Relaxed structures from a DFT study of Ti(CH3CH(CH3)O)3(NH) adsorbed on N/Ti-terminated TiN(100)

They can include metastable forms and reference structures, such as a clean host or a free molecule. Learned potentials proposed many of the starting structures, and made any amorphous part.

A slab (C9H22N61O3Ti61), relaxed in rev-vdW-DF2 with the first 60 atoms held:
156
Lattice="12.3329 0 0 -5.8037 10.882 0 0 0 25" pbc="T T F"
N 0.01 0 6
Ti 7.627 0.363 6
N 2.912 0.726 6
Ti 10.529 1.088 6
N 5.814 1.451 6
Ti 1.098 1.814 6
N 8.716 2.176 6
Ti 4 2.539 6
N -0.715 2.902 6
Ti 6.902 3.265 6
N 2.186 3.627 6
Ti 9.804 3.99 6
N 5.088 4.353 6
Ti 0.373 4.715 6
N 7.99 5.078 6
Ti 3.275 5.441 6
N -1.441 5.804 6
Ti 6.177 6.167 6
N 1.461 6.529 6
Ti -3.255 6.892 6
N 4.363 7.255 6
Ti -0.353 7.617 6
N 7.265 7.98 6
Ti 2.549 8.343 6
N -2.166 8.706 6
Ti 5.451 9.068 6
N 0.736 9.431 6
Ti -3.98 9.794 6
N 3.637 10.156 6
Ti -1.078 10.519 6
Ti 0.01 0 8.115
N 7.627 0.363 8.115
Ti 2.912 0.726 8.115
N 10.529 1.088 8.115
Ti 5.814 1.451 8.115
N 1.098 1.814 8.115
Ti 8.716 2.176 8.115
N 4 2.539 8.115
Ti -0.715 2.902 8.115
N 6.902 3.265 8.115
Ti 2.186 3.627 8.115
N 9.804 3.99 8.115
Ti 5.088 4.353 8.115
N 0.373 4.715 8.115
Ti 7.99 5.078 8.115
N 3.275 5.441 8.115
Ti -1.441 5.804 8.115
N 6.177 6.167 8.115
Ti 1.461 6.529 8.115
N -3.255 6.892 8.115
Ti 4.363 7.255 8.115
N -0.353 7.617 8.115
Ti 7.265 7.98 8.115
N 2.549 8.343 8.115
Ti -2.166 8.706 8.115
N 5.451 9.068 8.115
Ti 0.736 9.431 8.115
N -3.98 9.794 8.115
Ti 3.637 10.156 8.115
N -1.078 10.519 8.115
Ti 7.661 0.371 10.222
N 2.907 0.729 10.242
N 5.816 1.449 10.248
Ti 1.066 1.806 10.224
Ti 3.997 2.542 10.218
Ti 6.928 3.249 10.23
N 2.182 3.624 10.241
Ti 9.813 3.956 10.223
N 5.093 4.349 10.244
Ti 0.358 4.689 10.231
N 7.993 5.076 10.247
Ti 3.271 5.443 10.212
N -1.442 5.798 10.242
Ti 6.171 6.166 10.217
N 1.461 6.53 10.241
Ti -3.251 6.893 10.216
N 4.365 7.259 10.239
Ti -0.35 7.616 10.209
N 7.261 7.982 10.243
Ti 2.567 8.369 10.233
N -2.17 8.708 10.24
Ti 5.443 9.1 10.22
N 0.74 9.435 10.243
Ti -4.001 9.809 10.236
Ti -1.079 10.517 10.219
N 0.004 0.004 10.272
N 8.719 2.175 10.268
N -0.72 2.894 10.268
N 3.642 10.163 10.261
Ti 10.524 1.089 10.392
Ti 2.924 0.736 12.236
Ti 5.795 1.441 12.235
Ti 2.21 3.634 12.228
Ti 5.093 4.35 12.233
Ti 7.99 5.099 12.233
Ti -1.448 5.83 12.226
Ti 1.46 6.531 12.222
Ti 4.37 7.231 12.228
Ti 7.263 7.963 12.231
Ti -2.171 8.709 12.229
Ti 0.711 9.425 12.23
N 7.59 0.343 12.323
N 1.128 1.822 12.334
N 9.805 4.034 12.328
N 5.461 9.035 12.331
N 10.517 1.091 12.438
N 4 2.542 12.391
Ti -0.663 2.968 12.419
N 6.875 3.281 12.398
N 0.386 4.741 12.37
N 3.275 5.441 12.388
N 6.175 6.165 12.39
N -3.253 6.893 12.392
N -0.357 7.619 12.387
N 2.531 8.318 12.373
N -3.959 9.78 12.382
Ti 3.61 10.08 12.406
N -1.079 10.518 12.393
Ti -5.724 10.837 12.431
Ti 8.638 2.22 12.494
Ti 10.435 1.121 14.349
O 12.218 0.072 14.461
N 8.836 2.118 14.483
O -0.714 2.784 14.501
O 3.719 10.186 14.476
H 2.676 0.085 14.738
H 3.119 7.597 14.746
H 0.627 5.104 14.751
H -4.301 8.769 14.874
H 1.783 9.708 15.008
H 8.188 2.618 15.098
H -1.761 4.42 15.201
H 1.852 1.586 15.292
C 2.814 9.64 15.427
C 2.028 0.525 15.518
C -0.912 3.77 15.512
C -5.105 10.654 15.583
C 0.347 4.614 15.693
C 3.151 8.173 15.683
H 6.448 8.633 15.7
C 7.421 9.144 15.713
H 1.186 3.976 16.017
H 4.16 8.088 16.118
H 2.43 7.722 16.382
H 0.158 0.125 16.488
H 2.574 0.445 16.471
H 8.379 0.606 16.537
H 0.185 5.388 16.459
H -4.39 8.891 16.65
H 10.135 2.482 16.715
C 2.856 10.443 16.724
C -1.282 3.084 16.828
H -0.456 2.434 17.159
H 3.874 10.412 17.151
H 2.166 10.019 17.468
H -1.472 3.826 17.618

A slab (C9H22N61O3Ti61), relaxed in rev-vdW-DF2 with the first 60 atoms held:
156
Lattice="12.3329 0 0 -5.8037 10.882 0 0 0 25" pbc="T T F"
N 0.01 0 6
Ti 7.627 0.363 6
N 2.912 0.726 6
Ti 10.529 1.088 6
N 5.814 1.451 6
Ti 1.098 1.814 6
N 8.716 2.176 6
Ti 4 2.539 6
N -0.715 2.902 6
Ti 6.902 3.265 6
N 2.186 3.627 6
Ti 9.804 3.99 6
N 5.088 4.353 6
Ti 0.373 4.715 6
N 7.99 5.078 6
Ti 3.275 5.441 6
N -1.441 5.804 6
Ti 6.177 6.167 6
N 1.461 6.529 6
Ti -3.255 6.892 6
N 4.363 7.255 6
Ti -0.353 7.617 6
N 7.265 7.98 6
Ti 2.549 8.343 6
N -2.166 8.706 6
Ti 5.451 9.068 6
N 0.736 9.431 6
Ti -3.98 9.794 6
N 3.637 10.156 6
Ti -1.078 10.519 6
Ti 0.01 0 8.115
N 7.627 0.363 8.115
Ti 2.912 0.726 8.115
N 10.529 1.088 8.115
Ti 5.814 1.451 8.115
N 1.098 1.814 8.115
Ti 8.716 2.176 8.115
N 4 2.539 8.115
Ti -0.715 2.902 8.115
N 6.902 3.265 8.115
Ti 2.186 3.627 8.115
N 9.804 3.99 8.115
Ti 5.088 4.353 8.115
N 0.373 4.715 8.115
Ti 7.99 5.078 8.115
N 3.275 5.441 8.115
Ti -1.441 5.804 8.115
N 6.177 6.167 8.115
Ti 1.461 6.529 8.115
N -3.255 6.892 8.115
Ti 4.363 7.255 8.115
N -0.353 7.617 8.115
Ti 7.265 7.98 8.115
N 2.549 8.343 8.115
Ti -2.166 8.706 8.115
N 5.451 9.068 8.115
Ti 0.736 9.431 8.115
N -3.98 9.794 8.115
Ti 3.637 10.156 8.115
N -1.078 10.519 8.115
N 0.007 0.002 10.24
Ti 7.62 0.394 10.218
N 2.917 0.73 10.238
Ti 10.509 1.103 10.236
Ti 1.101 1.809 10.222
Ti 4.033 2.546 10.221
N -0.72 2.904 10.242
N 2.188 3.626 10.246
Ti 9.77 3.983 10.225
Ti 0.368 4.718 10.217
Ti 3.301 5.426 10.23
N -1.446 5.8 10.24
Ti 6.186 6.132 10.223
N 1.465 6.525 10.243
Ti -3.27 6.865 10.232
N 4.367 7.252 10.247
Ti -0.357 7.618 10.211
N 7.264 7.975 10.243
Ti 2.545 8.341 10.215
N -2.166 8.707 10.243
Ti 5.455 9.069 10.217
N 0.736 9.435 10.243
Ti -3.974 9.795 10.212
N 3.634 10.158 10.242
Ti -1.064 10.547 10.236
N 5.819 1.457 10.26
N 8.709 2.18 10.271
N 5.091 4.352 10.268
N 7.985 5.071 10.268
Ti 6.895 3.265 10.394
Ti 0.006 0.004 12.229
Ti 2.891 0.722 12.234
Ti -0.704 2.911 12.236
Ti 2.166 3.62 12.232
Ti -1.418 5.809 12.227
Ti 1.466 6.526 12.233
Ti 4.363 7.274 12.234
Ti 7.259 8.006 12.227
Ti -2.164 8.707 12.225
Ti 0.743 9.406 12.229
Ti 3.636 10.138 12.23
N 7.637 0.328 12.33
N 3.964 2.527 12.312
N 9.832 3.998 12.333
N 6.178 6.209 12.33
N 10.549 1.073 12.381
Ti 5.779 1.376 12.407
N 1.097 1.814 12.393
Ti 8.784 2.13 12.428
N 6.888 3.267 12.438
N 0.372 4.718 12.39
Ti 8.04 5.143 12.421
N 3.247 5.457 12.399
N -3.241 6.916 12.372
N -0.351 7.615 12.387
N 2.548 8.341 12.39
N 5.453 9.069 12.392
N -3.983 9.795 12.388
N -1.091 10.489 12.382
Ti 5.008 4.394 12.5
O 5.883 1.482 14.446
Ti 6.809 3.295 14.35
O 8.595 2.245 14.466
N 5.205 4.284 14.494
O 7.995 4.955 14.503
H 3.241 0.458 14.601
H -0.924 2.254 14.691
H -2.939 7.231 14.761
H 10.223 0.072 14.883
H 4.561 4.781 15.116
H -1.743 3.775 15.205
H 6.986 6.616 15.2
H 3.481 2.12 15.256
C 3.687 1.052 15.419
H -0.407 10.614 15.397
C 5.197 0.821 15.498
C 10.769 2.722 15.462
C 7.815 5.943 15.515
C 9.44 1.973 15.572
C 9.637 0.466 15.731
C -3.237 6.753 15.703
H 2.861 10.833 15.756
H -2.418 6.093 16.034
H 3.188 0.719 16.343
H -1.006 2.673 16.411
H 8.925 2.349 16.483
H -3.382 7.534 16.465
H 10.185 0.233 16.658
H 6.487 4.692 16.707
C 5.755 1.3 16.837
C 7.419 5.267 16.828
H 6.845 1.16 16.873
H 5.525 2.37 16.98
H 8.225 4.593 17.163
H 7.248 6.014 17.618
H 5.309 0.744 17.675

A slab (C9H22N61O3Ti61), relaxed in rev-vdW-DF2 with the first 60 atoms held:
156
Lattice="12.3329 0 0 -5.8037 10.882 0 0 0 25" pbc="T T F"
N 0.01 0 6
Ti 7.627 0.363 6
N 2.912 0.726 6
Ti 10.529 1.088 6
N 5.814 1.451 6
Ti 1.098 1.814 6
N 8.716 2.176 6
Ti 4 2.539 6
N -0.715 2.902 6
Ti 6.902 3.265 6
N 2.186 3.627 6
Ti 9.804 3.99 6
N 5.088 4.353 6
Ti 0.373 4.715 6
N 7.99 5.078 6
Ti 3.275 5.441 6
N -1.441 5.804 6
Ti 6.177 6.167 6
N 1.461 6.529 6
Ti -3.255 6.892 6
N 4.363 7.255 6
Ti -0.353 7.617 6
N 7.265 7.98 6
Ti 2.549 8.343 6
N -2.166 8.706 6
Ti 5.451 9.068 6
N 0.736 9.431 6
Ti -3.98 9.794 6
N 3.637 10.156 6
Ti -1.078 10.519 6
Ti 0.01 0 8.115
N 7.627 0.363 8.115
Ti 2.912 0.726 8.115
N 10.529 1.088 8.115
Ti 5.814 1.451 8.115
N 1.098 1.814 8.115
Ti 8.716 2.176 8.115
N 4 2.539 8.115
Ti -0.715 2.902 8.115
N 6.902 3.265 8.115
Ti 2.186 3.627 8.115
N 9.804 3.99 8.115
Ti 5.088 4.353 8.115
N 0.373 4.715 8.115
Ti 7.99 5.078 8.115
N 3.275 5.441 8.115
Ti -1.441 5.804 8.115
N 6.177 6.167 8.115
Ti 1.461 6.529 8.115
N -3.255 6.892 8.115
Ti 4.363 7.255 8.115
N -0.353 7.617 8.115
Ti 7.265 7.98 8.115
N 2.549 8.343 8.115
Ti -2.166 8.706 8.115
N 5.451 9.068 8.115
Ti 0.736 9.431 8.115
N -3.98 9.794 8.115
Ti 3.637 10.156 8.115
N -1.078 10.519 8.115
Ti 7.596 0.355 10.219
Ti 10.528 1.094 10.216
Ti 1.125 1.798 10.23
N 8.712 2.173 10.239
Ti 4.01 2.506 10.222
N -0.71 2.9 10.244
Ti 6.886 3.237 10.232
N 2.19 3.626 10.247
Ti 9.8 3.993 10.211
N 5.087 4.347 10.243
Ti 0.368 4.716 10.218
N 7.989 5.078 10.24
Ti 3.278 5.443 10.218
N -1.44 5.809 10.241
Ti 6.178 6.165 10.21
N 1.456 6.532 10.242
Ti -3.239 6.918 10.231
N 4.358 7.257 10.243
Ti -0.362 7.65 10.223
N 7.269 7.984 10.241
Ti 2.527 8.355 10.236
Ti 5.452 9.063 10.216
Ti -3.945 9.801 10.223
N 3.634 10.159 10.245
N -5.79 10.88 10.247
N 2.915 0.723 10.268
N 5.81 1.444 10.262
N -2.163 8.713 10.269
N 0.729 9.434 10.268
Ti -1.082 10.523 10.394
Ti 8.74 2.182 12.227
Ti -0.711 2.9 12.233
Ti 2.186 3.647 12.235
Ti 5.083 4.377 12.231
Ti 7.989 5.078 12.222
Ti -1.435 5.781 12.229
Ti 1.46 6.516 12.232
Ti 4.355 7.259 12.234
Ti 7.238 7.974 12.226
Ti 3.651 10.166 12.23
Ti 6.522 10.873 12.233
N 7.662 0.371 12.333
N 4 2.581 12.323
N -0.349 7.588 12.333
N -4.018 9.772 12.329
N 10.53 1.089 12.389
Ti 5.871 1.508 12.405
N 1.073 1.829 12.396
N 6.916 3.292 12.369
N 9.805 3.989 12.387
N 0.371 4.715 12.39
N 3.275 5.442 12.391
N 6.173 6.169 12.388
N -3.27 6.868 12.368
N 2.568 8.332 12.394
Ti -2.201 8.63 12.423
N 5.451 9.067 12.391
Ti 0.795 9.392 12.423
N -1.084 10.528 12.445
Ti 2.842 0.772 12.497
Ti -1.136 10.584 14.36
N 3.029 0.64 14.477
O 5.817 1.386 14.485
O -2.076 8.769 14.507
O 0.635 9.498 14.459
H 7.802 3.144 14.747
H 8.72 6.557 14.733
H 5.301 3.353 14.847
H 1.103 6.849 14.764
H 2.509 8.89 15.026
H 2.281 0.947 15.105
H -4.021 9.008 15.152
C 5.816 2.508 15.363
C 1.476 8.895 15.432
C -3.078 8.525 15.494
C 7.252 2.926 15.674
C -3.302 7.025 15.676
C 1.058 7.45 15.689
H -2.37 6.541 16.011
H 0.019 7.407 16.047
H 7.776 2.122 16.214
H 7.267 3.833 16.298
H 4.004 1.948 16.414
H 8.253 6.843 16.434
H 1.72 6.974 16.43
H 1.769 10.757 16.494
C 5.045 2.208 16.645
C 1.467 9.723 16.712
H -2.485 10.24 16.709
C -2.663 9.158 16.822
H 5.515 1.37 17.186
H -1.75 8.677 17.205
H 0.458 9.74 17.156
H 5.051 3.085 17.31
H 2.158 9.303 17.457
H -3.455 9.035 17.577

A slab (C9H22N61O3Ti61), relaxed in rev-vdW-DF2 with the first 60 atoms held:
156
Lattice="12.3329 0 0 -5.8037 10.882 0 0 0 25" pbc="T T F"
N 0.01 0 6
Ti 7.627 0.363 6
N 2.912 0.726 6
Ti 10.529 1.088 6
N 5.814 1.451 6
Ti 1.098 1.814 6
N 8.716 2.176 6
Ti 4 2.539 6
N -0.715 2.902 6
Ti 6.902 3.265 6
N 2.186 3.627 6
Ti 9.804 3.99 6
N 5.088 4.353 6
Ti 0.373 4.715 6
N 7.99 5.078 6
Ti 3.275 5.441 6
N -1.441 5.804 6
Ti 6.177 6.167 6
N 1.461 6.529 6
Ti -3.255 6.892 6
N 4.363 7.255 6
Ti -0.353 7.617 6
N 7.265 7.98 6
Ti 2.549 8.343 6
N -2.166 8.706 6
Ti 5.451 9.068 6
N 0.736 9.431 6
Ti -3.98 9.794 6
N 3.637 10.156 6
Ti -1.078 10.519 6
Ti 0.01 0 8.115
N 7.627 0.363 8.115
Ti 2.912 0.726 8.115
N 10.529 1.088 8.115
Ti 5.814 1.451 8.115
N 1.098 1.814 8.115
Ti 8.716 2.176 8.115
N 4 2.539 8.115
Ti -0.715 2.902 8.115
N 6.902 3.265 8.115
Ti 2.186 3.627 8.115
N 9.804 3.99 8.115
Ti 5.088 4.353 8.115
N 0.373 4.715 8.115
Ti 7.99 5.078 8.115
N 3.275 5.441 8.115
Ti -1.441 5.804 8.115
N 6.177 6.167 8.115
Ti 1.461 6.529 8.115
N -3.255 6.892 8.115
Ti 4.363 7.255 8.115
N -0.353 7.617 8.115
Ti 7.265 7.98 8.115
N 2.549 8.343 8.115
Ti -2.166 8.706 8.115
N 5.451 9.068 8.115
Ti 0.736 9.431 8.115
N -3.98 9.794 8.115
Ti 3.637 10.156 8.115
N -1.078 10.519 8.115
Ti 7.625 0.367 10.222
Ti 10.549 1.073 10.236
N 5.809 1.446 10.239
Ti 1.106 1.782 10.22
N 8.719 2.174 10.241
Ti 3.986 2.511 10.235
N -0.712 2.9 10.243
Ti 6.897 3.262 10.213
N 2.185 3.623 10.241
Ti 9.799 3.989 10.217
N 5.088 4.352 10.241
Ti 0.377 4.717 10.216
N 7.991 5.083 10.242
Ti 3.278 5.439 10.211
N -1.445 5.806 10.247
Ti 6.192 6.193 10.231
N 1.457 6.533 10.243
Ti -3.264 6.927 10.224
N 4.368 7.258 10.24
Ti -0.379 7.632 10.23
Ti 2.554 8.341 10.217
Ti 5.485 9.076 10.225
N 0.734 9.432 10.245
N 3.642 10.154 10.241
Ti -1.111 10.512 10.223
N 2.907 0.72 10.263
N 7.27 7.988 10.268
N -2.169 8.707 10.269
N -5.787 10.878 10.271
Ti -3.974 9.794 10.393
Ti 5.836 1.455 12.237
Ti 8.72 2.172 12.229
Ti -0.714 2.921 12.23
Ti 2.179 3.652 12.229
Ti 5.087 4.353 12.222
Ti 7.997 5.051 12.227
Ti -1.442 5.785 12.234
Ti 1.457 6.532 12.233
Ti 4.34 7.249 12.227
Ti 0.757 9.438 12.23
Ti 3.626 10.146 12.237
N 1.089 1.848 12.332
N -3.256 6.85 12.332
N 5.423 9.06 12.333
N -1.043 10.532 12.312
Ti 12.273 0.048 12.428
N 7.628 0.362 12.393
Ti 2.947 0.806 12.412
N 10.508 1.104 12.382
N 4.016 2.57 12.373
N 6.905 3.264 12.389
N 9.802 3.99 12.392
N 0.374 4.718 12.391
N 3.273 5.443 12.388
N 6.163 6.142 12.37
N -0.326 7.602 12.399
Ti 7.215 7.912 12.42
N 2.551 8.339 12.39
N -3.968 9.793 12.435
Ti -2.085 8.667 12.503
Ti -3.899 9.769 14.344
O 2.836 0.69 14.46
O 7.263 8.096 14.506
N -2.288 8.784 14.494
O -5.681 10.812 14.47
H 5.466 1.773 14.639
H 3.833 10.685 14.69
H 6.023 5.717 14.76
H 10.745 2.024 14.901
H 5.307 0.007 15.012
H 3.498 3.273 14.951
H -1.672 8.264 15.124
H 8.374 6.506 15.21
H 4.717 9.187 15.167
C 5.087 1.024 15.363
C 4.494 10.226 15.449
C 7.499 7.121 15.518
C 11.593 0.148 15.576
C 3.582 1.198 15.561
C 6.277 6.224 15.7
C 11.324 1.64 15.757
H -0.063 2.197 15.82
C 3.204 2.656 15.816
H 2.12 2.756 15.966
H 5.408 6.825 16.016
H 5.627 1.207 16.305
H 3.934 10.231 16.398
H 3.295 0.602 16.454
H 6.47 5.462 16.472
H 6.318 10.665 16.484
H 10.742 1.828 16.673
H 3.72 3.046 16.707
H -3.608 8.473 16.715
C 7.839 7.826 16.832
H 6.983 8.434 17.167
H 8.071 7.096 17.623
